Relaxed structures: amorphous Si68B32 at 2.209 g/cm³

A learned potential made each cell by melting and quenching, and DFT then relaxed it at 0 K.

A cell of the glass, at a fixed density (32 B and 68 Si atoms), relaxed in r2SCAN+rVV10:
100
Lattice="11.9246 0 0 0 11.9246 0 0 0 11.9246" pbc="T T T"
B 0.651 8.286 0.321
B 1.371 0.037 0.429
Si 10.283 9.264 0.466
B 1.036 4.133 0.649
B 8.967 5.082 0.596
B 4.063 3.787 0.879
Si 7.947 6.842 0.858
Si 5.624 2.401 1.108
B 4.524 5.469 1.124
Si 9.713 0.354 1.241
Si 11.733 10.955 1.286
B 10.091 2.309 1.426
B 2.454 3.245 1.435
B 1.078 7.035 1.378
B 9.106 3.651 1.522
B 0.347 5.477 1.656
Si 3.205 7.056 1.726
Si 5.665 10.537 1.836
Si 2.301 1.226 1.864
Si 6.261 5.856 2.18
Si 8.823 8.598 2.184
Si 4.579 0.671 2.349
Si 10.314 5.326 2.288
Si 7.175 3.619 2.436
B 1.448 4.31 2.409
B 3.242 4.74 2.45
Si 7.985 10.899 2.44
Si 0.681 9.24 2.626
B 1.657 6.009 2.75
Si 4.417 8.8 2.987
Si 10.442 3.106 3.266
B 1.396 1.237 3.637
Si 9.568 7.034 3.74
Si 0.786 3.103 3.93
Si 2.543 9.876 3.96
Si 8.403 2.551 4.278
Si 11.492 8.137 4.378
Si 7.508 0.304 4.54
Si 5.284 1.235 4.542
Si 4.028 4.845 4.485
Si 5.181 6.966 4.451
Si 1.271 6.623 4.637
Si 5.973 3.467 4.661
Si 1.841 11.873 5.046
Si 2.936 8.054 5.318
B 1.235 3.686 5.778
Si 8.87 7.08 6.002
Si 3.527 1.218 6.156
B 2.735 4.541 6.195
B 1.185 5.403 6.182
Si 7.66 3.629 6.503
Si 6.519 7.07 6.511
Si 10.556 8.69 6.513
Si 8 11.729 6.844
B 2.482 2.902 6.869
Si 0.458 0.051 7.013
Si 0.441 2.422 7.142
Si 9.41 5.173 7.305
Si 10.234 10.881 7.258
B 2.367 5.748 7.503
Si 3.221 7.663 7.593
B 0.588 5.818 7.743
Si 7.65 1.853 8.011
B 3 4.192 8.037
Si 6.433 5.171 7.964
Si 5.398 8.478 8.036
Si 4.236 0.187 8.124
Si 6.176 10.744 8.128
Si 11.801 7.639 8.221
Si 11.418 4.077 8.54
B 1.787 3.071 8.594
Si 2.026 11.322 8.775
B 1.575 4.912 8.894
Si 1.783 8.968 8.904
Si 5.502 1.964 9.114
Si 4.66 4.148 9.207
Si 8.268 5.641 9.371
Si 10.34 10.514 9.555
Si 8.929 2.251 10.038
B 10.489 3.711 10.346
Si 11.589 8.652 10.338
Si 2.03 2.21 10.365
Si 5.46 8.171 10.387
Si 6.746 11.252 10.459
B 1.726 0.295 10.593
Si 7.681 7.584 10.587
Si 10.373 0.507 10.849
Si 8.552 9.735 10.771
B 9.208 4.637 10.87
Si 1.853 5.393 10.885
Si 6.789 1.645 11.044
B 1.684 8.787 10.996
B 0.387 1.075 11.224
B 3.985 4.677 11.2
Si 4.003 6.691 11.379
Si 4.945 10.206 11.522
Si 2.558 10.56 11.462
B 2.642 3.636 11.687
B 2.058 7.248 11.747
Si 11.532 2.878 11.886

A cell of the glass, at a fixed density (32 B and 68 Si atoms), relaxed in r2SCAN+rVV10:
100
Lattice="11.9246 0 0 0 11.9246 0 0 0 11.9246" pbc="T T T"
B 7.392 5.74 0.128
Si 6.724 11.599 0.102
B 4.528 5.278 0.173
Si 9.782 11.038 0.319
Si 10.204 1.441 0.443
B 5.363 3.735 0.508
B 7.2 4.023 0.491
Si 5.861 8.433 0.574
Si 8.654 7.181 0.911
Si 11.913 10.096 0.922
Si 2.68 5.571 1.062
Si 3.477 10.839 1.117
Si 1.459 2.07 1.182
B 6.032 5.238 1.171
Si 8.759 3.059 1.436
B 8.117 10.727 1.408
Si 5.155 0.316 1.825
Si 10.794 6.58 1.761
Si 4.49 2.533 1.856
B 7.483 8.718 1.914
Si 1.452 11.688 1.893
B 11.535 1.581 2.038
Si 4.188 8.896 2.193
B 7.056 11.871 2.302
Si 10.542 4.307 2.557
Si 2.37 7.445 2.607
Si 0.161 8.393 2.617
Si 2.275 3.763 2.675
B 0.249 2.992 2.832
B 6.186 5.5 2.827
B 7.742 10.219 2.976
Si 7.828 1.778 3.126
Si 7.454 7 3.207
B 3.938 3.208 3.642
Si 6.148 9.064 3.593
B 11.539 1.458 3.77
Si 6.825 3.913 4.024
Si 4.544 5.224 3.983
Si 0.937 11.773 4.205
Si 9.294 10.604 4.336
Si 9.593 1.054 4.517
Si 11.557 9.762 4.5
Si 10.109 5.133 4.746
B 8.671 6.593 4.737
Si 2.65 6.474 4.776
B 4.411 2.132 4.873
Si 0.527 2.928 5.007
B 5.032 3.658 4.967
B 8.056 4.94 5.278
Si 0.481 5.413 5.425
Si 6.033 8.078 5.898
B 4.271 0.997 5.999
Si 2.51 0.012 6.115
B 7.479 6.52 6.097
Si 9.183 7.711 6.333
B 9.234 4.099 6.382
Si 9.275 2.055 6.649
Si 3.752 7.768 6.554
Si 8.802 10.054 6.551
Si 4.429 3.03 6.768
Si 0.236 9.148 6.809
Si 1.144 1.75 7.008
B 7.681 4.912 6.965
Si 2.462 9.75 7.203
Si 6.578 10.041 7.308
Si 5.503 0.303 7.386
Si 0.285 6.78 7.394
B 8.198 6.436 7.676
Si 2.468 3.5 7.904
Si 6.342 3.758 7.91
B 9.18 4.837 7.922
Si 10.993 1.15 8.013
Si 10.597 10.659 8
Si 7.385 1.638 8.074
Si 10.104 6.572 8.383
Si 1.863 5.632 8.781
Si 3.768 6.941 8.977
Si 7.612 7.337 9.324
Si 2.726 9.074 9.541
Si 4.546 0.665 9.595
Si 7.16 9.61 9.572
Si 9.201 3.91 9.67
B 6.073 4.488 9.767
Si 3.331 2.703 9.942
Si 9.483 10.102 10.048
Si 10.896 2.251 10.189
Si 6.684 1.383 10.411
B 4.979 5.796 10.373
B 6.728 6.004 10.425
Si 9.742 7.817 10.572
B 4.707 4.017 10.795
B 7.597 4.5 10.771
Si 4.095 10.591 10.765
Si 1.165 2.855 10.941
Si 1.29 5.183 11.045
B 6.355 3.258 11.051
Si 0.894 8.821 11.073
B 5.945 9.916 11.165
Si 11.686 6.81 11.54
B 5.798 6.516 11.844

A cell of the glass, at a fixed density (32 B and 68 Si atoms), relaxed in r2SCAN+rVV10:
100
Lattice="11.9246 0 0 0 11.9246 0 0 0 11.9246" pbc="T T T"
B 1.667 0.125 0.029
Si 7.639 7.108 0.046
Si 8.331 2.925 0.141
Si 7.611 10.91 0.098
Si 11.456 0.689 0.287
B 2.702 1.547 0.351
Si 2.29 10.174 0.592
Si 10.008 10.694 0.6
Si 10.226 4.051 0.863
B 1.905 3.004 1.037
B 1.342 1.319 1.432
Si 4.474 1.599 1.413
Si 4.452 9.352 1.429
Si 6.335 0.202 1.656
Si 5.017 4.12 1.71
Si 1.959 6.038 1.751
Si 11.596 2.459 1.878
B 2.815 4.175 1.927
Si 7.917 1.748 2.238
Si 7.926 6.866 2.455
Si 3.689 7.495 2.589
Si 9.685 5.309 2.72
Si 1.308 10.117 2.71
Si 10.893 10.177 2.767
Si 5.653 6.163 3.058
Si 5.632 10.541 3.202
Si 1.587 0.431 3.289
Si 11.845 6.141 3.307
Si 6.666 3.194 3.581
Si 3.718 1.397 3.741
B 10.83 1.729 3.69
B 9.157 1.087 3.763
Si 2.743 3.699 3.888
B 10.54 11.838 3.986
Si 10.867 8.251 4.181
Si 2.713 8.976 4.21
B 0.107 0.832 4.611
Si 8.638 4.202 4.551
Si 8.555 7.85 4.599
Si 7.469 9.979 4.712
B 8.844 11.56 4.731
Si 0.635 4.313 4.782
Si 4.004 10.984 4.882
B 9.719 2.539 5.128
B 11.541 2.521 5.116
Si 5.409 2.094 5.348
B 8.596 1.169 5.421
Si 5.576 6.039 5.42
Si 4.245 4.13 5.643
B 11.319 11.574 5.75
Si 11.85 9.57 5.9
Si 7.841 5.879 6.015
B 9.563 0.022 6.222
B 0.239 1.282 6.343
Si 2.474 8.094 6.319
Si 6.16 9.855 6.715
B 9.301 1.665 6.831
B 10.827 2.454 6.763
Si 4.806 7.837 6.765
Si 0.945 5.256 6.924
B 4.664 11.31 6.853
B 5.354 1.018 7.181
B 10.797 0.543 7.263
Si 2.739 3.833 7.385
B 0.764 8.7 7.403
Si 1.864 1.61 7.553
B 1.249 7.093 7.593
B 3.7 0.645 7.811
Si 11.253 4.028 8.058
Si 8.063 2.445 8.262
Si 7.759 4.832 8.259
B 6.439 1.313 8.503
B 4.737 1.738 8.702
Si 7.515 9.609 8.712
Si 3.797 10.648 8.734
Si 1.548 9.868 8.821
Si 4.679 7.104 9.051
Si 11.45 11.402 9.054
Si 9.744 5.668 9.196
Si 4.025 3.567 9.303
Si 2.311 6.869 9.332
B 1.124 1.905 9.527
B 3.775 0.546 9.642
Si 5.78 5.083 9.63
Si 5.42 9.187 9.735
B 0.018 3.246 9.844
Si 7.645 11.786 9.78
Si 9.024 7.928 9.912
Si 9.248 1.682 10.169
B 11.341 1.591 10.327
Si 5.61 1.173 10.446
B 0.722 0.445 10.457
Si 10.719 9.558 10.536
B 2.404 1.033 10.573
Si 2.197 3.161 10.865
Si 11.252 4.889 10.894
Si 1.083 8.787 10.95
Si 1.184 6.386 11.359
Si 6.668 4.778 11.835
Si 6.211 8.987 11.893

A cell of the glass, at a fixed density (32 B and 68 Si atoms), relaxed in r2SCAN+rVV10:
100
Lattice="11.9246 0 0 0 11.9246 0 0 0 11.9246" pbc="T T T"
B 2.046 0.703 0.256
Si 9.624 5.543 0.349
Si 0.311 1.726 0.374
B 4.173 5.056 0.696
B 5.47 3.826 0.926
B 3.777 3.362 1.115
B 6.681 6.884 1.243
B 1.074 4.451 1.489
B 4.135 11.351 1.516
B 5.638 5.529 1.63
Si 7.477 11.804 1.745
B 2.573 0.083 1.842
B 2.785 4.625 1.806
Si 8.748 2.015 1.948
Si 11.218 9.591 2.14
B 0.392 3.092 2.206
B 3.934 5.95 2.178
Si 8.503 6.545 2.242
B 4.921 2.719 2.283
Si 3.046 7.759 2.278
Si 11.001 1.612 2.374
Si 5.36 0.763 2.488
Si 6.376 8.338 2.623
Si 4.322 9.703 2.586
B 6.062 4.003 2.675
Si 0.733 7.812 2.789
B 3.307 3.25 2.853
Si 0.279 5.48 3.188
Si 9.419 8.571 3.206
B 1.9 0.124 3.373
B 5.12 5.372 3.363
Si 11.876 11.614 3.373
B 3.434 4.88 3.462
Si 7.668 10.148 3.456
Si 1.736 2.158 3.622
Si 7.869 3.462 3.605
B 4.73 3.7 3.798
B 8.364 5.399 3.911
Si 6.077 6.781 4.391
B 2.236 7.799 4.418
B 3.514 8.952 4.394
Si 10.301 5.548 4.571
Si 2.138 5.727 4.709
Si 3.173 11.154 4.729
Si 5.184 0.546 4.888
Si 10.355 7.787 5.235
Si 0.618 8.545 5.27
Si 6.442 10.522 5.53
Si 11.449 0.317 5.703
Si 4.977 2.981 5.681
Si 5.063 8.513 5.726
Si 0.63 2.494 5.8
Si 8.568 2.59 5.937
Si 7.66 5.958 5.86
Si 10.595 3.853 6.159
B 2.425 4.904 6.485
Si 0.634 10.408 6.642
Si 9.42 0.467 6.888
Si 6.897 3.89 6.911
Si 8.67 8.015 6.88
B 3.589 3.704 6.991
B 1.826 3.399 7.182
Si 2.887 10.834 7.162
Si 8.001 10.438 7.268
B 3.556 5.431 7.737
Si 4.576 7.285 7.78
Si 10.873 5.197 8.124
Si 1.395 5.527 8.075
B 2.94 2.649 8.287
Si 11.555 9.126 8.351
Si 3.327 0.708 8.706
B 4.154 4.016 8.676
Si 9.967 7.348 8.663
Si 3.306 9.06 8.768
Si 1.357 7.728 9.004
B 1.605 3.666 9.062
Si 6.1 4.326 9.151
Si 9.835 0.41 9.318
B 2.907 5.022 9.455
Si 7.611 11.4 9.53
Si 5.809 6.677 9.724
B 3.048 3.335 9.867
Si 11.748 3.958 9.907
Si 11.544 10.755 10.016
Si 5.556 0.81 10.082
Si 1.965 11.481 10.451
B 3.322 9.919 10.623
Si 10.474 2.21 10.713
Si 3.805 6.103 10.933
Si 9.327 7.531 10.942
Si 6.442 3.045 11.127
Si 0.667 7.509 11.295
Si 7.034 7.849 11.433
Si 3.012 2.321 11.591
Si 2.871 8.202 11.608
Si 7.021 10.336 11.593
Si 4.764 10.966 11.586
Si 10.95 9.176 11.711
Si 8.719 3.269 11.861
Si 0.026 5.298 11.891

A cell of the glass, at a fixed density (32 B and 68 Si atoms), relaxed in r2SCAN+rVV10:
100
Lattice="11.9246 0 0 0 11.9246 0 0 0 11.9246" pbc="T T T"
B 1.792 1.443 0.057
Si 5.284 2.897 0.178
Si 11.164 7.004 0.173
Si 11.109 4.74 0.622
Si 5.235 11.35 0.578
Si 7.332 0.525 0.677
Si 2.33 5.188 0.693
B 9.873 0.783 0.855
Si 6.15 7.017 1.315
B 8.892 11.358 1.443
B 8.687 9.632 1.621
B 1.678 1.177 1.658
B 0.8 4.242 1.723
Si 9.034 3.733 1.764
Si 3.896 6.412 2.013
Si 2.46 8.339 1.964
Si 6.374 2.278 2.223
B 0.815 2.625 2.199
Si 0.183 7.601 2.211
B 10.252 0.048 2.265
B 8.311 8.241 2.337
Si 6.179 9.073 2.359
Si 10.726 2.098 2.479
B 5.073 10.729 2.5
B 2.135 0.06 2.742
B 7.719 6.766 2.754
B 8.305 5.201 3.076
Si 10.336 8.864 3.132
Si 3.114 10.29 3.105
B 9.219 10.8 3.068
B 1.853 1.607 3.292
Si 0.095 5.495 3.265
B 10.916 10.878 3.356
Si 5.919 0.326 3.531
Si 6.688 4.147 3.72
Si 0.82 11.178 4.009
Si 4.822 5.635 4.082
Si 6.28 7.627 4.224
Si 9.891 4.983 4.288
Si 7.797 11.134 4.557
Si 10.223 2.677 4.738
Si 2.809 2.359 5.038
B 1.964 9.787 5.03
Si 1.157 5.806 5.325
Si 5.008 1.433 5.386
B 8.57 1.746 5.391
Si 10.411 11.052 5.367
Si 10.469 8.695 5.464
Si 3.196 4.668 5.602
Si 6.935 2.828 5.669
Si 0.873 8.152 5.683
Si 6.534 9.507 5.808
B 8.864 0.231 5.937
Si 0.845 11.344 6.417
Si 3.073 10.378 6.603
Si 11.484 2.631 6.734
Si 9.593 5.416 6.676
Si 5.113 11.416 6.673
Si 1.603 1.545 6.944
Si 11.837 4.915 7.188
Si 9.329 7.658 7.217
Si 8.085 3.726 7.662
Si 9.075 0.025 7.911
Si 7.35 8.667 7.863
Si 1.034 7.954 8.024
Si 3.289 4.56 8.057
Si 11.163 10.856 8.141
Si 9.902 2.218 8.458
Si 2.68 9.44 8.655
Si 1.413 5.818 8.808
Si 10.822 8.599 8.777
Si 5.299 0.363 8.89
B 2.122 1.593 8.905
Si 7.182 1.823 9.25
B 6.854 3.912 9.33
Si 5.205 5.118 9.253
B 2.921 3.019 9.419
Si 6.041 7.297 9.354
Si 8.185 10.295 9.394
B 3.641 1.295 9.598
Si 4.436 8.822 10.066
B 11.392 10.382 10.096
B 2.193 0.506 10.304
B 10.795 2.513 10.286
Si 0.894 2.264 10.372
B 9.909 9.669 10.358
Si 1.465 10.51 10.43
Si 5.978 10.596 10.391
Si 8.193 4.743 10.659
B 6.918 3.055 10.941
Si 3.699 4.201 10.976
B 7.961 1.596 11.077
Si 1.333 6.699 11.053
Si 7.443 6.948 11.246
B 9.932 3.664 11.309
B 9.661 1.839 11.461
Si 2.563 8.703 11.542
Si 3.797 1.075 11.654
Si 9.29 8.41 11.798
B 8.392 3.067 11.879

A cell of the glass, at a fixed density (32 B and 68 Si atoms), relaxed in r2SCAN+rVV10:
100
Lattice="11.9246 0 0 0 11.9246 0 0 0 11.9246" pbc="T T T"
Si 1.261 7.303 0.039
Si 2.441 10.505 0.017
Si 11.604 1.247 0.282
Si 9.369 7.574 0.372
B 2.753 1.823 0.556
Si 4.535 4.869 0.857
B 6.146 7.8 1.041
Si 8.121 11.583 1.023
B 4.463 8.279 1.092
Si 2.514 3.701 1.234
B 5.612 9.579 1.41
Si 8.234 3.648 1.534
B 3.268 0.652 1.679
B 4.917 6.675 1.716
Si 9.215 9.626 1.823
Si 5.962 3.416 1.948
Si 8.503 5.956 1.986
Si 5.016 1.348 2.347
Si 1.567 7.677 2.403
Si 2.696 10.779 2.37
B 6.586 6.817 2.517
B 3.714 7.751 2.639
B 4.258 9.457 2.58
Si 11.367 1.327 2.75
Si 7.207 8.759 2.665
Si 6.908 0.13 2.989
B 5.915 10.269 3.016
Si 9.693 2.913 3.229
Si 10.695 10.985 3.352
Si 2.075 4.135 3.533
Si 10.177 5.245 3.507
Si 0.538 5.898 3.533
B 4.887 6.604 3.502
Si 0.845 9.786 3.463
B 4.573 8.24 4.143
Si 5.572 3.404 4.232
B 6.232 7.5 4.215
B 6.041 9.283 4.373
Si 0.953 2.319 4.622
Si 4.551 1.25 4.669
Si 4.031 5.106 4.674
B 7.605 0.941 4.76
B 8.8 2.269 4.945
B 7.021 2.699 5.464
Si 9.138 5.424 5.604
Si 1.054 8.936 5.614
Si 9.389 0.367 5.682
Si 0.914 6.588 5.705
Si 3.291 8.263 5.734
B 6.207 1.032 5.762
Si 2.643 1.293 5.941
Si 7.22 6.785 5.879
B 8.528 3.552 6.122
Si 6.964 9.845 6.08
B 7.434 11.778 6.247
B 2.832 6.365 6.364
B 9.762 2.339 6.477
Si 11.612 3.149 6.546
B 3.996 5.045 6.863
Si 11.116 5.528 6.858
B 5.918 2.285 6.951
B 7.114 3.572 7.138
Si 3.96 2.982 7.18
Si 6.057 5.34 7.317
B 6.387 0.602 7.433
Si 8.106 8.361 7.409
B 2.936 7.753 7.702
Si 2.676 11.537 7.66
B 8.278 0.402 7.774
B 8.789 3.077 7.812
Si 1.484 9.413 7.855
B 2.868 6.019 7.991
Si 5.866 9.371 8.311
Si 4.947 11.499 8.4
Si 7.183 2.086 8.565
Si 0.78 2.811 8.694
Si 11.124 5.82 9.204
Si 4.327 7.812 9.204
Si 1.664 4.999 9.292
Si 1.747 0.805 9.444
Si 9.168 11.185 9.372
Si 3.419 3.152 9.491
Si 9.634 3.953 9.55
Si 6.078 6.251 9.546
Si 11.334 9.871 9.473
Si 7.351 9.744 10.064
Si 5.032 0.478 10.607
Si 6.308 2.472 10.623
Si 5.061 4.449 10.563
Si 11.18 7.747 10.706
B 3.109 1.626 10.769
Si 11.632 3.258 10.782
Si 0.541 11.355 10.917
Si 7.267 7.675 11.205
Si 8.48 2.865 11.299
Si 3.313 8.409 11.322
Si 9.439 0.728 11.357
Si 1.22 4.935 11.614
Si 6.239 10.806 11.844
B 3.387 0.376 11.867
